Relaxed surfaces of PdV4 (I4/m)

Miller indices refer to the conventional cell with roughly a = 6.7 Å, c = 3.0 Å. A slab's termination, or an adsorbate's site, needn't be the most stable one. Unless it was free, the lattice is the bulk crystal's, which may come from another functional.

A (100) slab (5 Pd and 20 V atoms), relaxed in r2SCAN+rVV10:
25
Lattice="3.0663 0 0 0 6.6067 0 0 0 30.2681" pbc="T T F"
V 0 4.042 7.47
V 1.533 2.164 7.905
Pd 0 0.02 8.508
V 1.533 4.581 9.212
V 0 2.601 9.775
V 1.533 0.648 10.544
V 0 5.376 11.168
Pd 1.533 3.303 11.827
V 0 1.255 12.507
V 1.533 5.924 13.077
V 0 3.989 13.889
V 1.533 2.056 14.443
Pd 0 0 15.134
V 1.533 4.55 15.825
V 0 2.618 16.379
V 1.533 0.682 17.191
V 0 5.352 17.761
Pd 1.533 3.303 18.441
V 0 1.231 19.1
V 1.533 5.959 19.724
V 0 4.006 20.494
V 1.533 2.026 21.056
Pd 0 6.587 21.76
V 1.533 4.443 22.363
V 0 2.565 22.798

A (110) slab (3 Pd and 12 V atoms), relaxed in r2SCAN+rVV10 with the first 5 atoms held:
15
Lattice="3.0663 0 0 1.5332 4.6716 0 0 0 27.6098" pbc="T T F"
Pd 1.533 0 11.952
V 3.066 1.943 12.917
V 1.533 3.707 13.894
V 1.533 0.965 14.681
V 3.066 2.729 15.658
Pd 1.533 4.634 7.382
V 1.533 1.939 8.307
V 3.066 3.682 9.189
V 3.066 0.973 10.001
V 1.533 2.729 10.989
Pd 3.066 0.002 16.603
V 1.533 1.94 17.621
V 3.066 3.78 18.555
V 3.066 1.111 19.419
V 1.533 2.939 20.17

A (310) slab (12 Pd and 48 V atoms), relaxed in r2SCAN+rVV10:
60
Lattice="3.0663 0 0 0 20.8922 0 0 0 27.1064" pbc="T T F"
Pd 1.533 18.779 7.39
V 0 0.084 7.453
V 1.533 10.57 7.536
V 1.533 2.006 7.571
V 0 12.477 7.608
Pd 1.533 4.171 9.346
V 0 10.406 9.348
V 1.533 20.838 9.334
V 0 2.002 9.392
V 0 6.36 9.381
V 1.533 8.286 9.396
V 1.533 12.497 9.423
Pd 0 14.675 9.38
V 1.533 16.848 9.353
V 0 18.751 9.451
V 1.533 6.279 11.34
V 0 8.286 11.411
V 0 16.734 11.389
V 1.533 2.17 11.484
V 0 4.182 11.474
Pd 1.533 10.462 11.492
V 0 12.641 11.508
V 1.533 14.65 11.505
V 1.533 18.707 11.493
Pd 0 20.882 11.491
V 0 2.11 13.463
V 1.533 4.12 13.509
Pd 0 6.278 13.527
V 1.533 8.419 13.547
V 1.533 12.566 13.471
V 0 10.416 13.635
V 0 14.562 13.559
Pd 1.533 16.703 13.579
V 0 18.862 13.597
V 1.533 20.872 13.644
Pd 1.533 2.099 15.615
V 0 4.274 15.613
V 0 8.332 15.601
V 1.533 10.341 15.599
Pd 0 12.519 15.614
V 1.533 18.799 15.632
V 0 20.812 15.623
V 1.533 6.248 15.717
V 1.533 14.695 15.695
V 0 16.702 15.767
V 1.533 0.087 17.714
V 1.533 4.231 17.656
Pd 1.533 8.306 17.727
V 0 10.485 17.683
V 0 14.695 17.71
V 1.533 16.622 17.725
V 0 2.143 17.772
V 0 6.134 17.754
V 1.533 12.576 17.759
Pd 0 18.81 17.76
V 0 0.083 19.535
V 1.533 10.504 19.499
V 0 12.411 19.571
V 1.533 2.005 19.653
Pd 0 4.202 19.716

A (130) slab (6 Pd and 24 V atoms), relaxed in r2SCAN+rVV10 with the first 11 atoms held:
30
Lattice="3.0663 0 0 1.5332 10.4461 0 0 0 27.8099" pbc="T T F"
Pd 1.533 4.178 11.816
V 1.533 7.051 12.173
V 1.533 10.089 12.599
V 3.066 2.447 13.122
V 3.066 5.484 13.548
Pd 3.066 8.357 13.905
V 1.533 0.783 14.262
V 1.533 3.821 14.688
V 1.533 6.625 15.211
V 1.533 9.663 15.637
Pd 3.066 2.089 15.994
V 3.066 3.464 7.491
Pd 3.066 6.305 7.807
V 1.533 1.858 8.464
V 1.533 4.586 8.944
V 1.533 7.702 9.428
Pd 1.533 10.44 9.7
V 3.066 2.874 10.121
V 3.066 5.958 10.542
V 3.066 8.727 11.008
V 1.533 1.247 11.427
V 3.066 5.012 16.377
V 3.066 8.008 16.842
V 1.533 0.343 17.309
V 1.533 3.362 17.714
Pd 1.533 6.26 18.093
V 1.533 9.201 18.318
V 3.066 1.732 18.925
V 3.066 4.45 19.358
V 1.533 2.909 20.363

A (210) slab (7 Pd and 28 V atoms), relaxed in r2SCAN+rVV10 with the first 15 atoms held:
35
Lattice="3.0663 0 0 0 14.773 0 0 0 26.0771" pbc="T T F"
V 0 10.04 10.905
V 1.533 12.12 11.041
V 0 14.102 11.411
Pd 1.533 1.477 11.712
V 0 3.625 12.013
V 1.533 5.608 12.383
V 0 7.688 12.518
V 1.533 9.67 12.888
Pd 0 11.818 13.189
V 1.533 13.966 13.49
V 0 1.176 13.86
V 1.533 3.256 13.996
V 0 5.238 14.365
Pd 1.533 7.387 14.667
V 0 9.535 14.968
Pd 0 14.739 7.389
V 1.533 2.149 7.753
V 0 4.05 8.148
Pd 1.533 10.339 8.871
V 0 12.501 9.105
V 1.533 14.403 9.401
V 0 1.742 9.579
V 1.533 3.792 9.942
Pd 0 5.953 10.259
V 1.533 8.127 10.523
V 1.533 11.56 15.293
V 0 13.674 15.497
V 1.533 0.807 15.795
Pd 0 2.955 16.133
V 1.533 5.104 16.434
V 0 7.193 16.787
V 1.533 9.337 16.97
V 0 11.258 17.116
V 0 4.899 18.227
V 1.533 6.782 18.548

A (120) slab (7 Pd and 28 V atoms), relaxed in r2SCAN+rVV10 with the first 15 atoms held:
35
Lattice="3.0663 0 0 0 14.773 0 0 0 26.3259" pbc="T T F"
V 1.533 1.417 11.659
V 1.533 4.484 11.652
Pd 1.533 13.296 11.712
V 1.533 7.334 11.772
V 1.533 10.401 11.764
V 0 5.849 13.137
V 0 8.916 13.129
V 0 0.06 13.242
Pd 0 2.955 13.189
V 0 11.766 13.25
V 1.533 10.281 14.614
V 1.533 13.348 14.606
V 1.533 1.425 14.727
V 1.533 4.492 14.719
Pd 1.533 7.387 14.667
Pd 0 0.042 7.427
V 0 11.944 7.53
V 1.533 10.509 8.731
V 1.533 13.281 8.804
V 1.533 1.626 8.874
Pd 1.533 4.46 8.903
V 0 0.109 10.204
Pd 0 8.862 10.25
V 0 11.778 10.216
V 0 2.932 10.276
V 0 6.091 10.33
V 0 14.729 15.93
V 0 3.068 16.138
Pd 0 11.808 16.116
V 0 5.874 16.197
V 0 8.887 16.191
V 1.533 4.53 17.445
V 1.533 7.474 17.639
V 1.533 10.228 17.65
V 0 8.867 18.88
